Relaxed structures: amorphous Zr53La23Hf12Ti12 oxide

A learned potential made each cell by melting and quenching, and DFT then relaxed it at 0 K.

A cell of the glass, with its volume free (Hf4La8O64Ti4Zr18), relaxed in r2SCAN+rVV10:
98
Lattice="10.8193 0 0 0 10.8193 0 0 0 10.8193" pbc="T T T"
O 2.369 9.119 0.31
O 8.239 0.273 0.454
O 2.956 1.428 0.671
O 2.498 3.864 0.744
O 0.41 0.401 0.897
O 8.374 8.475 1.228
Ti 9.56 10.044 1.232
Zr 0.761 2.321 1.445
O 0.217 8.487 1.381
O 7.867 4.388 1.486
La 5.935 0.198 1.555
O 2.633 6.677 1.619
Zr 6.002 5.098 1.723
O 9.671 2.46 1.995
O 0.639 4.759 2.04
O 5.685 6.987 1.984
La 9.611 6.743 2.222
Ti 2.526 5.045 2.315
Zr 1.967 8.634 2.45
O 4.022 8.922 2.394
O 4.305 4.291 2.546
O 6.902 1.869 2.971
O 9.273 10.134 3.031
O 4.627 0.658 3.431
O 1.481 2.344 3.387
Zr 8.251 3.276 3.377
O 1.838 10.369 3.473
Hf 5.321 8.293 3.718
O 6.506 4.694 3.822
O 7.759 7.601 3.785
O 6.507 9.956 3.77
O 0.748 7.538 3.87
O 9.081 5.115 3.998
Zr 2.944 1.142 4.15
O 2.576 5.106 4.144
La 10.629 0.264 4.566
O 9.619 2.422 4.641
Hf 4.487 4.623 4.618
Zr 6.174 1.158 4.825
La 0.405 4.179 4.794
O 5.183 6.567 4.862
Ti 7.917 9.275 4.902
O 4.34 2.644 4.998
Zr 7.525 6.122 5.114
O 4.21 8.95 5.348
O 7.261 2.854 5.484
O 7.952 0.298 5.637
O 9.573 9.017 5.603
Zr 0.364 7.64 5.872
O 6.813 8.305 5.965
O 2.772 0.7 6.093
O 9.239 6.446 6.197
O 1.054 9.499 6.171
O 0.972 5.76 6.363
Ti 8.671 2.195 6.531
O 1.751 2.998 6.543
O 3.866 4.635 6.574
O 5.289 1.019 6.655
O 10.373 1.283 6.755
Zr 5.026 7.51 6.85
O 2.798 7.459 6.864
O 9.715 3.74 7.037
O 6.589 5.859 6.977
Zr 2.919 9.65 6.962
Zr 3.777 2.5 7.115
Hf 2.483 5.613 7.756
La 9.903 10.131 7.938
Zr 9.596 5.668 8.008
Zr 0.526 2.725 8.065
O 4.644 9.105 8.054
O 8.191 1.681 8.247
O 10.579 7.554 8.15
O 5.265 3.209 8.476
O 4.461 6.309 8.508
O 7.719 9.515 8.453
O 0.54 4.837 8.577
La 6.094 0.344 8.651
O 1.725 9.433 8.733
Zr 6.154 5.066 8.806
O 3.549 1.094 8.907
O 2.662 3.634 8.886
O 0.636 1.007 9.078
O 8.159 4.679 9.106
O 2.122 6.508 9.689
O 6.708 6.86 9.902
Zr 0.684 8.071 10.081
O 9.821 9.248 10.103
Zr 2.072 0.153 10.169
Hf 7.638 8.566 10.188
Zr 4.037 2.846 10.334
O -0.001 3.167 10.426
Zr 1.014 4.952 10.588
La 4.323 7.603 10.641
O 5.886 9.447 10.604
La 8.403 2.632 10.67
O 5.131 4.694 10.724
O 10.38 6.348 10.689
O 5.836 1.884 10.755

A cell of the glass, with its volume free (Hf4La8O64Ti4Zr18), relaxed in r2SCAN+rVV10:
98
Lattice="10.9042 0 0 0 10.9042 0 0 0 10.9042" pbc="T T T"
Hf 0.413 0.412 0.075
Zr 0.112 7.908 0.101
O 1.448 9.383 0.058
O 9.755 9.913 0.07
O 3.869 2.915 0.347
O 6.672 2.305 0.471
O 10.438 2.092 0.631
O 4.582 0.01 0.742
O 6.626 7.531 0.747
Zr 4.818 6.609 0.789
O 7.281 10.372 0.796
Zr 1.489 4.931 0.886
O 5.753 4.711 1.301
Ti 3.357 1.457 1.379
O 4.05 8.505 1.376
O 1.316 6.908 1.5
O 3.347 5.365 1.744
La 8.147 5.9 1.725
O 9.839 7.895 1.792
Zr 6.086 9.168 1.847
Zr 9.013 10.227 2.078
O 0.128 10.879 2.107
O 2.063 2.632 2.156
O 0.055 4.832 2.207
O 8.328 1.172 2.467
O 8.24 3.778 2.641
O 4.69 2.26 2.679
Hf 6.866 2.445 2.716
Ti 4.368 4.127 2.803
O 2.752 0.342 2.995
La 10.337 2.591 2.973
O 5.416 7.297 3.034
O 7.735 9.08 3.22
Zr 0.214 6.91 3.275
O 1.709 8.568 3.376
O 5.135 10.03 3.379
Zr 3.676 8.423 3.659
O 9.234 6.14 3.822
O 5.732 4.379 3.909
Ti 2.714 1.891 4.025
Zr 0.769 10.266 4.036
O 3.068 3.825 4.235
O 9.679 10.662 4.186
O 1.037 1.539 4.584
O 6.607 1.686 4.692
O 3.496 6.741 4.798
O 10.614 8.393 4.775
O 0.754 5.86 5.017
Zr 5.488 0.04 5.091
La 6.036 6.488 5.217
Zr 8.679 9.104 5.248
O 9.906 3.344 5.266
O 3.821 1.326 5.419
O 3.833 9.424 5.425
Zr 9.425 5.239 5.606
Zr 2.559 5.164 5.712
O 6.745 9.511 5.926
O 8.266 7.281 6.011
O 1.289 10.286 6.053
O 7.507 4.813 6.311
O 4.548 5.049 6.628
La 5.984 3.128 6.722
La 0.042 1.743 6.819
O 9.543 9.966 6.939
Zr 3.073 10.626 6.988
O 1.683 3.777 7.064
La 0.613 8.129 7.059
O 5.171 10.902 7.194
O 10.18 5.996 7.412
O 5.432 7.508 7.479
O 2.182 6.296 7.592
Ti 6.047 9.215 7.764
O 2.235 1.318 7.872
O 10.098 3.442 8.213
Zr 4.087 6.236 8.431
O 2.691 9.3 8.41
Zr 0.628 4.84 8.461
La 7.908 6.23 8.589
O 7.564 8.737 8.605
O 6.944 3.752 8.8
Hf 9.162 10.026 8.92
O 7.753 0.638 9.101
O 10.552 0.66 9.097
O 3.863 4.319 9.089
O 10.287 8.265 9.057
O 4.973 1.952 9.174
Zr 2.904 2.502 9.325
O 5.249 9.72 9.458
O 5.66 5.861 9.843
La 8.892 2.8 10.029
O 1.386 3.631 10.068
O 3.559 7.317 10.128
O 0.688 6.067 10.16
Zr 6.121 0.574 10.272
Hf 5.56 3.797 10.287
Zr 3.406 9.403 10.438
O 8.728 5.246 10.488
O 2.395 0.868 10.664

A cell of the glass, with its volume free (Hf4La8O64Ti4Zr18), relaxed in r2SCAN+rVV10:
98
Lattice="11.0273 0 0 0 11.0273 0 0 0 11.0273" pbc="T T T"
Zr 0.745 6.882 0.175
La 4.509 1.322 0.341
La 9.602 2.268 0.383
O 0.337 0.511 0.569
O 5.324 6.28 0.55
O 8.798 10.809 0.621
O 7.863 7.152 0.869
O 6.256 10.69 0.968
O 1.437 8.661 1.098
O 8.69 4.469 1.238
Zr 10.608 9.833 1.259
O 2.812 2.586 1.395
La 3.724 4.655 1.457
O 1.754 5.834 1.53
O 4.2 8.445 1.618
O 5.806 3.231 1.735
O 3.149 0.059 1.915
O 10.438 6.984 1.86
Ti 8.915 6.017 2.128
Zr 1.444 1.392 2.16
O 10.927 2.72 2.192
Zr 5.914 7.374 2.203
Zr 7.536 10.723 2.499
Zr 2.695 9.347 2.6
O 8.259 1.682 2.727
O 9.276 9.599 2.918
O 0.684 10.445 2.946
O 4.71 6.132 3.248
O 6.378 9.138 3.243
O 7.53 6.555 3.312
Hf 6.522 2.689 3.454
O 6.082 0.72 3.682
La 0.902 6.106 3.709
O 9.811 5.28 3.791
O 1.656 1.672 4.144
La 9.869 2.847 4.223
O 1.256 8.51 4.324
O 7.756 3.911 4.408
O 2.492 4.421 4.363
O 3.82 9.165 4.418
O 4.852 3.273 4.527
Zr 10.385 9.727 4.59
O 10.292 0.669 5.028
Hf 4.239 5.253 4.983
Zr 5.618 10.204 4.967
Zr 8.102 5.851 5.14
Zr 3.161 2.236 5.188
O 9.886 7.556 5.197
O 7.745 10.115 5.354
O 4.288 0.61 5.661
O 6.157 5.491 5.681
Ti 2.515 8.61 5.691
O 3.134 6.834 5.805
O 8.424 2.242 6.501
O 7.289 7.435 6.621
O 10.045 9.885 6.724
O 2.515 10.051 6.746
O 9.228 5.415 6.837
Ti 10.451 6.981 6.834
Zr 9.908 0.935 7.017
O 4.059 4.872 7.044
O 1.162 7.844 7.015
O 5.688 9.822 7.018
O 2.638 2.394 7.068
O 10.992 2.788 7.243
O 0.621 5.518 7.191
Zr 7.934 9.262 7.163
Hf 6.034 6.081 7.637
O 5.326 1.738 7.88
Hf 2.501 6.122 7.859
Zr 4.145 11.013 7.858
Zr 7.273 2.36 8.125
O 9.56 7.897 8.111
O 8.255 0.323 8.283
O 6.153 4.124 8.314
O 4.448 7.014 8.373
O 0.385 0.64 8.473
Zr 4.106 3.356 8.492
Zr 10.366 4.364 8.46
Ti 1.358 2.196 8.63
La 0.856 9.422 8.714
O 2.3 4.373 8.849
O 8.687 3.517 9.161
O 7.307 6.25 9.201
O 2.998 9.863 9.222
O 3.023 1.593 9.336
O 7.517 8.97 9.343
O 2.033 7.167 9.63
O 5.314 10.672 9.607
O 0.259 3.061 9.842
O 10.304 5.938 9.972
Zr 8.707 7.421 10.011
O 7.079 1.844 10.233
Zr 7.266 10.822 10.192
La 4.337 8.394 10.254
O 4.582 3.624 10.425
O 10.413 8.582 10.615
La 6.784 4.495 10.762

A cell of the glass, with its volume free (Hf4La8O64Ti4Zr18), relaxed in r2SCAN+rVV10:
98
Lattice="11.0052 0 0 0 11.0052 0 0 0 11.0052" pbc="T T T"
O 5.555 4.877 0.081
O 8.439 3.611 0.424
Zr 6.258 0.1 0.469
Zr 3.54 9.059 0.468
O 7.374 9.444 0.578
O 3.12 3.311 0.685
O 10.925 7.835 0.746
O 1.118 1.617 0.784
O 6.001 2.146 0.809
Zr 7.315 5.197 1.073
O 1.892 6.16 1.267
O 4.685 10.405 1.655
La 9.901 2.111 1.843
O 6.376 7.049 1.838
La 8.893 8.284 1.839
O 1.737 9.659 1.789
O 10.26 10.668 1.959
La 3.912 5.542 2.127
Zr 2.45 2.147 2.299
O 3.517 7.978 2.31
O 7.256 0.585 2.405
Zr 1.307 7.669 2.499
O 8.537 5.822 2.747
O 6.139 4.548 2.756
O 4.429 2.182 2.883
Hf 6.414 2.399 2.908
O 10.676 4.199 3.178
O 0.568 1.645 3.375
O 8.358 3.039 3.412
Zr 3.789 9.75 3.382
O 2.694 0.438 3.533
O 2.506 3.766 3.45
O 10.565 7.98 3.493
Zr 0.63 10.645 3.54
Zr 6.567 6.494 3.837
O 1.852 6.265 3.95
Ti 9.076 4.615 4.025
O 7.784 8.183 4.223
O 1.983 9.035 4.259
O 4.738 6.652 4.459
Hf 1.047 4.508 4.625
O 6.253 1.761 4.79
O 5.104 10.007 4.765
O 9.989 10.096 4.798
La 7.285 10.71 4.891
La 3.939 1.813 5.157
O 7.52 5.248 5.184
O 10.22 5.866 5.17
Hf 9.534 7.855 5.242
La 2.749 7.444 5.782
O 1.009 0.249 5.896
O 10.519 3.509 5.892
O 2.121 3.077 6.037
O 1.424 5.549 6.514
O 0.037 8.333 6.61
Ti 10.666 10.204 6.563
O 8.689 9.372 6.725
O 4.879 3.311 6.949
Zr 0.513 2.012 6.99
O 8.83 6.775 7.044
O 4.358 0.685 7.128
Zr 10.368 5.186 7.224
O 7.058 0.728 7.314
O 9.824 0.816 7.284
O 4.091 5.959 7.259
La 6.572 5.187 7.397
Zr 2.86 4.356 7.583
Ti 5.662 1.802 7.887
O 3.341 8.904 7.859
O 0.759 3.67 8.235
O 8.865 4.174 8.167
Ti 9.517 8.011 8.269
Zr 8.392 10.672 8.436
O 1.663 0.989 8.489
O 10.354 9.747 8.67
Zr 3.391 10.834 8.676
O 5.922 6.999 8.764
O 10.592 6.633 8.877
O 6.494 3.192 8.999
Zr 3.823 7.231 8.968
O 3.233 3.151 9.151
O 2.441 5.743 9.216
O 8.036 8.737 9.152
O 4.983 1.138 9.544
Zr 8.584 2.815 9.645
O 7.848 0.797 10.025
O 10.337 1.934 9.998
O 5.177 9.612 10.145
Zr 1.341 2.902 10.178
O 2.154 8.164 10.203
Zr 4.813 3.122 10.533
Zr 0.911 6.408 10.533
Hf 6.491 7.888 10.515
O 2.755 10.752 10.573
O 0.394 4.455 10.837
La 0.48 10.393 10.843
O 8.063 6.658 10.94
O 4.513 7.3 10.921

A cell of the glass, with its volume free (Hf4La8O66Ti4Zr19), relaxed in r2SCAN+rVV10:
101
Lattice="11.0183 0 0 0 11.0183 0 0 0 11.0183" pbc="T T T"
O 8.298 4.766 0.032
O 0.58 0.975 0.12
O 4.522 1.517 0.186
Zr 2.545 0.709 0.391
O 10.468 5.635 0.419
O 3.307 5.157 0.53
O 10.404 9.696 0.578
Zr 4.893 6.486 0.72
O 2.264 9.739 0.655
O 5.476 3.503 1.215
Zr 1.4 5.451 1.192
O 6.878 6.874 1.167
Ti 9.534 4.203 1.436
O 8.349 2.698 1.471
O 1.357 7.376 1.546
O 0.241 3.613 1.579
O 8.362 11.016 1.561
O 2.687 2.508 1.661
O 9.188 7.683 1.7
La 5.736 9.889 1.793
Ti 4.535 2.106 2.125
O 4.37 7.81 2.072
O 3.742 0.265 2.247
Zr 9.546 9.521 2.44
O 6.093 1.068 2.771
O 8.957 5.191 2.864
La 2.432 9.272 2.998
O 1.879 4.908 3.101
Zr 7.766 6.913 3.087
Zr 8.127 1.527 3.175
Zr 1.221 2.734 3.24
O 7.35 8.967 3.224
O 0.16 9.214 3.607
O 1.365 0.847 3.717
O 10.059 2.526 3.847
O 4.274 2.659 3.855
O 9.109 10.943 4.04
O 6.266 5.961 4.073
O 7.342 3.052 4.267
O 4.534 9.694 4.275
O 9.072 7.839 4.565
O 2.117 7.432 4.721
Zr 4.776 0.644 4.762
Zr 5.639 4.08 4.902
Hf 1.904 5.368 5.069
O 10.95 5.876 5.139
La 9.187 4.342 5.213
O 6.72 0.297 5.279
O 1.453 3.339 5.268
Zr 0.088 7.947 5.271
Zr 7.828 9.558 5.256
La 4.679 7.536 5.362
O 3.904 5.09 5.492
La 10.937 0.721 5.574
O 5.184 2.4 6.109
O 3.424 0.388 6.229
O 6.577 8.47 6.289
O 0.938 9.682 6.278
O 6.914 4.528 6.44
O 9.175 10.076 6.643
O 9.406 2.591 6.98
La 3.108 2.728 7.197
O 1.718 6.036 7.193
O 10.462 7.639 7.204
La 6.993 1.694 7.306
O 3.542 8.462 7.485
O 1.315 1.194 7.602
Zr 2.435 10.187 7.607
O 5.238 6.451 7.676
O 9.15 5.341 7.964
O 5.787 10.921 8.043
Hf 6.776 5.355 8.34
Hf 0.104 6.125 8.425
Hf 10.037 9.329 8.351
Ti 9.39 3.585 8.499
Zr 3.305 6.552 8.527
O 0.222 3.998 8.727
O 3.455 4.563 8.701
La 6.076 8.688 8.673
O 7.518 3.483 8.833
O 10.234 0.261 8.898
O 5.083 2.385 8.919
O 1.04 9.356 8.994
O 7.49 6.93 9.328
O 3.289 0.043 9.382
Zr 0.487 1.889 9.364
Ti 5.114 0.52 9.632
O 8.397 9.647 9.563
O 10.187 7.614 9.716
O 1.572 6.634 9.829
O 2.361 2.457 9.904
O 9.549 2.429 10.024
O 5.761 4.822 10.107
O 4.378 7.416 10.11
O 7.178 1.186 10.216
Zr 4.016 3.53 10.387
Zr 9.013 0.28 10.594
O 5.579 10.009 10.565
Zr 7.055 3.141 10.869
Zr 8.729 6.782 10.947
Zr 0.909 8.497 10.876

A cell of the glass, with its volume free (Hf4La8O66Ti5Zr18), relaxed in r2SCAN+rVV10:
101
Lattice="10.98 0 0 0 10.98 0 0 0 10.98" pbc="T T T"
Zr 1.294 2.261 0.039
O 6.197 3.955 0.246
O 8.293 6.013 0.261
Ti 8.574 9.084 0.346
O 2.845 6.008 0.549
O 6.286 1.206 0.626
O 6.818 8.849 0.794
O 8.561 10.758 0.896
O 10.577 1.803 0.951
O 0.883 7.384 1.048
La 10.353 5.48 1.097
O 4.054 3.342 1.526
O 0.517 10.139 1.508
Zr 2.679 10.477 1.497
O 1.242 3.985 1.616
O 9.422 8.154 1.722
Hf 5.993 2.822 1.869
O 8.14 2.891 1.994
O 2.026 1.427 2.096
Zr 6.687 10.688 2.105
O 4.533 10.314 2.165
Zr 2.604 6.722 2.413
La 6.769 6.854 2.43
Ti 0.209 8.605 2.367
O 4.428 7.372 2.474
O 2.183 8.73 2.829
Zr 2.496 3.276 2.886
La 10.465 0.841 3.007
O 8.977 5.414 3.172
O 6.045 1.325 3.262
O 6.341 4.401 3.265
O 8.313 0.007 3.43
O 0.429 6.716 3.368
Ti 8.368 3.75 3.551
O 3.241 5.112 3.613
O 6.65 9.117 3.64
O 10.173 3.125 3.8
O 10.472 9.493 4.038
La 4.261 9.041 4.342
O 2.092 10.796 4.544
Ti 10.13 6.471 4.666
O 5.535 6.756 4.73
O 8.356 7.305 4.685
Zr 8.373 9.418 4.742
O 1.82 2.815 4.782
Zr 4.941 4.799 4.857
O 4.504 2.749 4.981
O 7.735 2.873 5.096
Hf 6.236 1.384 5.314
Ti 0.053 3.132 5.437
O 10.831 1.247 5.51
O 4.64 0.138 5.557
O 10.562 4.998 5.643
O 2.397 8.295 5.718
Zr 0.846 9.621 5.714
Zr 2.97 1.231 5.767
O 10.772 7.703 5.899
O 7.511 10.893 5.981
O 6.566 4.986 6.333
O 3.724 5.271 6.492
Zr 6.611 7.041 6.52
O 7.959 8.57 6.82
O 4.865 7.964 6.976
O 1.696 0.034 7.114
O 9.76 3 7.065
O 10.171 10.123 7.057
O 6.396 2.075 7.225
Zr 7.787 3.578 7.172
Zr 2.993 7.071 7.191
O 1.104 3.044 7.365
Zr 10.784 1.151 7.602
O 3.541 2.026 7.597
O 1.584 5.603 7.934
Hf 8.08 10.362 7.903
Zr 3.023 3.92 7.966
O 8.962 5.377 7.999
La 9.959 7.639 8.072
Zr 10.811 4.517 8.366
O 1.415 8.466 8.457
O 8.995 1.017 8.556
O 6.757 6.885 8.584
O 4.035 10.355 8.699
O 4.824 4.216 8.97
O 6.585 10.511 9.117
La 5.211 1.414 9.222
O 7.601 3.473 9.185
O 3.549 6.91 9.154
Zr 2.193 10.409 9.164
O 0.715 0.94 9.429
O 8.932 9.121 9.513
La 5.287 8.458 9.675
O 10.954 6.28 9.805
Hf 7.087 5.36 9.882
O 10.638 3.52 10.049
O 2.509 3.662 9.966
Zr 1.787 7.233 10.157
La 8.677 1.942 10.707
O 2.846 0.739 10.761
Zr 4.257 4.719 10.842
O 2.616 9.091 10.811
O 5.563 6.328 10.94
